Relaxed point defects in Hf2V2C3 (C2/m)

Each is one defect in a periodic cell, named by the atoms that it adds and removes. Nearby atoms may have rearranged, and its site needn't be the most stable one. Unless it was free, the lattice is the bulk crystal's, which may come from another functional.

One interstitial C atom (C31Hf20V20), relaxed in r2SCAN with the lattice free:
71
Lattice="3.7695 7.872 5.0133 -3.7695 7.872 -5.0133 -3.1923 0 10.0227" pbc="T T T"
V -2.725 7.862 -3.296
C -2.289 4.695 -1.318
C -2.289 7.899 -1.318
C -2.293 11.021 -1.319
Hf -3.882 6.297 -0.806
Hf -3.904 9.45 -0.796
C -5.355 7.876 -0.01
C -0.01 12.59 -0.007
C -0.033 6.297 0.101
Hf -1.477 4.722 0.775
Hf -1.477 7.872 0.775
Hf -1.461 11.016 0.779
C -3.079 6.297 1.295
C -3.072 9.445 1.302
V 1.06 3.149 1.703
V 1.074 6.297 1.703
V -4.308 7.877 1.71
V 1.06 9.445 1.703
V 1.045 12.604 1.717
V -2.656 3.149 3.293
V -2.67 6.297 3.293
V -2.656 9.445 3.293
V -2.64 12.604 3.279
C -3.9 4.727 3.696
C 1.483 6.297 3.701
C -3.9 7.867 3.696
C 1.477 9.445 3.694
C -3.888 11.026 3.697
Hf -0.119 4.722 4.221
Hf -5.514 6.297 4.198
Hf -0.119 7.872 4.221
Hf -5.496 9.451 4.211
Hf -0.135 11.016 4.217
C -1.563 6.297 4.895
C -1.601 3.157 5.009
C 3.76 7.876 5.006
C -1.601 9.437 5.009
C -1.585 12.59 5.003
Hf -3.058 4.754 5.819
Hf 2.287 6.297 5.801
Hf -3.058 7.84 5.819
Hf 2.309 9.45 5.792
Hf -3.061 11.015 5.794
C 0.694 4.695 6.313
C -4.773 6.297 6.274
C 0.694 7.899 6.313
C -4.669 9.44 6.309
C 0.697 11.021 6.315
V -0.531 3.133 6.728
V -0.58 6.297 6.737
V -0.531 9.461 6.728
V -0.539 12.589 6.723
C -2.394 6.297 7.509
V -4.256 3.133 8.291
V -4.207 6.297 8.282
V 1.129 7.862 8.292
V -4.256 9.461 8.291
V -4.249 12.589 8.295
C -0.014 6.297 8.745
C -0.119 9.44 8.71
Hf -1.73 4.754 9.199
Hf -1.73 7.84 9.199
Hf -1.727 11.015 9.224
C -3.187 3.157 10.009
C -3.187 9.437 10.009
Hf 0.727 6.297 10.82
Hf 0.709 9.451 10.807
C -0.887 4.727 11.322
C -0.887 7.867 11.322
C -0.899 11.026 11.322
V -0.479 7.877 13.309
